Relaxed point defects in CdAlAsSe (Pmn21)

Each is one defect in a periodic cell, named by the atoms that it adds and removes. Nearby atoms may have rearranged, and its site needn't be the most stable one. Unless it was free, the lattice is the bulk crystal's, which may come from another functional.

One interstitial Cd atom (Al12As12Cd13Se12, charge +2), relaxed in r2SCAN:
49
Lattice="0 8.3569 -5.9285 0 8.3569 5.9285 12.3058 0 0" pbc="T T T"
Se 6.144 9.417 -4.195
Se 10.263 9.416 -4.196
Se 2.051 9.479 -4.165
Al 6.09 11.46 -2.953
Al 10.315 11.458 -2.953
Al 2.049 11.569 -2.976
Cd 6.131 7.044 -2.921
Cd 10.28 7.042 -2.924
Cd 2.051 7.08 -2.947
As 8.203 3.259 -1.672
As 0.002 3.312 -1.585
As 4.097 3.313 -1.585
As 8.202 11.555 -1.559
As 0.02 11.67 -1.608
As 4.079 11.672 -1.608
Se 8.206 7.236 -1.243
Se 0.008 7.278 -1.225
Se 4.096 7.278 -1.225
Al 8.203 5.116 -0.128
Al 0.084 5.203 -0.052
Al 4.015 5.203 -0.05
Cd 0.073 9.66 0.022
Cd 4.029 9.659 0.02
Al 0.015 13.497 0.012
Al 4.084 13.497 0.014
Cd 0.026 1.319 0.064
Cd 4.075 1.318 0.063
Cd 8.202 1.404 0.11
Al 8.203 13.476 0.106
Cd 8.202 9.492 0.153
As 6.121 5.003 1.319
As 10.284 5.001 1.319
As 2.049 5.09 1.381
As 2.048 13.408 1.371
As 6.127 13.399 1.365
As 10.279 13.397 1.365
Se 6.097 9.492 1.72
Se 10.31 9.491 1.719
Se 2.052 9.475 1.782
Cd 8.203 5.437 2.906
Cd 2.052 7.1 3.013
Cd 5.91 7.203 3.005
Cd 10.502 7.2 3.002
Al 2.051 11.576 2.979
Al 6.118 11.572 2.97
Al 10.288 11.571 2.97
Se 0.065 7.263 4.783
Se 4.039 7.262 4.783
Se 8.206 7.266 4.795
